Relaxed structures from a DFT study of Zr on Pt's site in Pt (Fm-3m)

They can include metastable forms and reference structures, such as a clean host or a free molecule. Learned potentials proposed many of the starting structures, and made any amorphous part.

A periodic cell (Pt107Zr, net moment 24.5 μB), relaxed in r2SCAN:
108
Lattice="0 0 11.821 11.821 0 0 0 11.821 0" pbc="T T T"
Pt 0.012 0 0
Pt 3.928 0 0
Zr 7.881 0 0
Pt 1.97 1.976 0
Pt 5.913 1.967 0
Pt 9.848 1.967 0
Pt 0.021 3.961 0
Pt 3.919 3.961 0
Pt 7.881 3.952 0
Pt 1.97 5.91 0
Pt 5.904 5.91 0
Pt 9.857 5.91 0
Pt 0.021 7.86 0
Pt 3.919 7.86 0
Pt 7.881 7.869 0
Pt 1.97 9.845 0
Pt 5.913 9.854 0
Pt 9.848 9.854 0
Pt 1.97 0 1.976
Pt 5.913 0 1.967
Pt 9.848 0 1.967
Pt 3.943 1.966 1.966
Pt 7.881 1.967 1.967
Pt 11.818 1.966 1.966
Pt 1.97 3.939 1.977
Pt 5.914 3.937 1.966
Pt 9.847 3.937 1.966
Pt -0.001 5.91 1.977
Pt 3.941 5.91 1.977
Pt 7.881 5.91 1.976
Pt 1.97 7.882 1.977
Pt 5.914 7.884 1.966
Pt 9.847 7.884 1.966
Pt 3.943 9.855 1.966
Pt 7.881 9.854 1.967
Pt 11.818 9.855 1.966
Pt 1.97 1.977 3.939
Pt 5.914 1.966 3.937
Pt 9.847 1.966 3.937
Pt 3.945 3.936 3.936
Pt 11.817 3.936 3.936
Pt 1.97 5.91 3.942
Pt 5.904 5.91 3.939
Pt 9.857 5.91 3.939
Pt 3.945 7.885 3.936
Pt 11.817 7.885 3.936
Pt 1.97 9.844 3.939
Pt 5.914 9.855 3.937
Pt 9.847 9.855 3.937
Pt 0.021 0 3.961
Pt 3.919 0 3.961
Pt 7.881 0 3.952
Pt 7.881 3.961 3.961
Pt 7.881 7.86 3.961
Pt 1.97 0 5.91
Pt 5.904 0 5.91
Pt 9.857 0 5.91
Pt -0.001 1.977 5.91
Pt 3.941 1.977 5.91
Pt 7.881 1.976 5.91
Pt 1.97 3.942 5.91
Pt 5.904 3.939 5.91
Pt 9.857 3.939 5.91
Pt 0.002 5.91 5.91
Pt 3.939 5.91 5.91
Pt 7.881 5.91 5.91
Pt 1.97 7.879 5.91
Pt 5.904 7.882 5.91
Pt 9.857 7.882 5.91
Pt -0.001 9.844 5.91
Pt 3.941 9.844 5.91
Pt 7.881 9.845 5.91
Pt 0.021 0 7.86
Pt 3.919 0 7.86
Pt 7.881 0 7.869
Pt 1.97 1.977 7.882
Pt 5.914 1.966 7.884
Pt 9.847 1.966 7.884
Pt 3.945 3.936 7.885
Pt 11.817 3.936 7.885
Pt 7.881 3.961 7.86
Pt 1.97 5.91 7.879
Pt 5.904 5.91 7.882
Pt 9.857 5.91 7.882
Pt 3.945 7.885 7.885
Pt 7.881 7.86 7.86
Pt 11.817 7.885 7.885
Pt 1.97 9.844 7.882
Pt 5.914 9.855 7.884
Pt 9.847 9.855 7.884
Pt 1.97 0 9.845
Pt 1.97 3.939 9.844
Pt -0.001 5.91 9.844
Pt 3.941 5.91 9.844
Pt 7.881 5.91 9.845
Pt 1.97 7.882 9.844
Pt 5.913 0 9.854
Pt 9.848 0 9.854
Pt 3.943 1.966 9.855
Pt 7.881 1.967 9.854
Pt 11.818 1.966 9.855
Pt 5.914 3.937 9.855
Pt 9.847 3.937 9.855
Pt 5.914 7.884 9.855
Pt 9.847 7.884 9.855
Pt 3.943 9.855 9.855
Pt 7.881 9.854 9.854
Pt 11.818 9.855 9.855
